Relaxed crystal structures

Na3O(NO2) (Amm2), relaxed in PBE:
{"group": "Amm2", "cell": {"a": 4.939, "b": 6.349, "c": 6.534}, "sites": [["O", "2a", 0, 0, 0], ["Na", "2b", 0.5, 0, 0.9997], ["Na", "4d", 0, 0.2529, 0.2466], ["N", "2b", 0.5, 0, 0.596], ["O", "4c", 0.2829, 0, 0.4934]]}

NaOH (I4/m), relaxed in PBE:
{"group": "I4/m", "cell": {"a": 7.696, "c": 4.696}, "sites": [["Na", "8h", 0.4216, 0.1862, 0], ["O", "8h", 0.277, 0.9213, 0], ["H", "8h", 0.158, 0.8768, 0]]}

NaF (I4/mcm), relaxed in PBE:
{"group": "I4/mcm", "cell": {"a": 7.798, "c": 4.63}, "sites": [["Na", "8h", 0.1473, 0.6473, 0], ["F", "8h", 0.3518, 0.8518, 0]]}

NaOH (P212121), relaxed in PBE:
{"group": "P2_12_12_1", "cell": {"a": 8.015, "b": 3.896, "c": 4.516}, "sites": [["Na", "4a", 0.1481, 0.7569, 0.2749], ["O", "4a", 0.0917, 0.2465, 0.5418], ["H", "4a", 0.0316, 0.3786, 0.6927]]}

NaOH (P4122), relaxed in PBE:
{"group": "P4_122", "cell": {"a": 3.492, "c": 12.492}, "sites": [["Na", "4c", 0.4971, 0.4971, 0.375], ["O", "4a", 0, 0.4263, 0], ["H", "4a", 0, 0.1473, 0]]}

Na2CO3 (P-1), relaxed in PBE:
{"group": "P-1", "cell": {"a": 5.203, "b": 5.259, "c": 6.175, "alpha": 97.3, "beta": 100.87, "gamma": 61.27}, "sites": [["Na", "1a", 0, 0, 0], ["Na", "1b", 0, 0, 0.5], ["Na", "2i", 0.649, 0.6825, 0.7429], ["C", "2i", 0.6766, 0.6562, 0.253], ["O", "2i", 0.7573, 0.8308, 0.1918], ["O", "2i", 0.413, 0.7571, 0.3057], ["O", "2i", 0.8582, 0.3802, 0.2621]]}

NaOH (P213), relaxed in PBE:
{"group": "P2_13", "cell": {"a": 5.331}, "sites": [["Na", "4a", 0.035, 0.035, 0.035], ["O", "4a", 0.2768, 0.2768, 0.2768], ["H", "4a", 0.3821, 0.3821, 0.3821]]}

NaOH (P212121), relaxed in PBE:
{"group": "P2_12_12_1", "cell": {"a": 4.364, "b": 6.458, "c": 5.032}, "sites": [["Na", "4a", -0.0034, 0.054, 0.0444], ["O", "4a", 0.2827, 0.2605, 0.3078], ["H", "4a", 0.458, 0.2786, 0.4288]]}

NaOH (Cmc21), relaxed in PBE:
{"group": "Cmc2_1", "cell": {"a": 3.509, "b": 10.508, "c": 3.409}, "sites": [["Na", "4a", 0, 0.1547, 0], ["O", "4a", 0, 0.3781, 0.0305], ["H", "4a", 0, 0.4582, 0.8848]]}

NaOH (Pnma), relaxed in PBE:
{"group": "Pnma", "cell": {"a": 7.781, "b": 3.967, "c": 4.928}, "sites": [["Na", "4c", 0.1509, 0.75, 1.0306], ["O", "4c", 0.0997, 0.25, 0.2618], ["H", "4c", 0.0233, 0.25, 0.4179]]}

NaOH (Pna21), relaxed in PBE:
{"group": "Pna2_1", "cell": {"a": 7.978, "b": 4.539, "c": 3.897}, "sites": [["Na", "4a", 0.1488, 0.0271, 0], ["O", "4a", 0.0907, 0.2917, 0.4925], ["H", "4a", 0.029, 0.4411, 0.6232]]}

Na4H(OH)3 (Pm), relaxed in PBE:
{"group": "Pm", "cell": {"a": 7.805, "b": 4.007, "c": 4.953, "beta": 92.13}, "sites": [["Na", "1b", 0.151, 0.5, 0.025], ["Na", "1a", 0.8383, 0, 0.9984], ["Na", "1a", 0.3492, 0, 0.5361], ["Na", "1b", 0.6483, 0.5, 0.48], ["O", "1a", 0.1054, 0, 0.2432], ["O", "1b", 0.398, 0.5, 0.7641], ["O", "1a", 0.5973, 0, 0.26], ["H", "1b", 0.8708, 0.5, 0.7866], ["H", "1a", 0.0365, 0, 0.4026], ["H", "1b", 0.4774, 0.5, 0.92], ["H", "1a", 0.5187, 0, 0.1031]]}
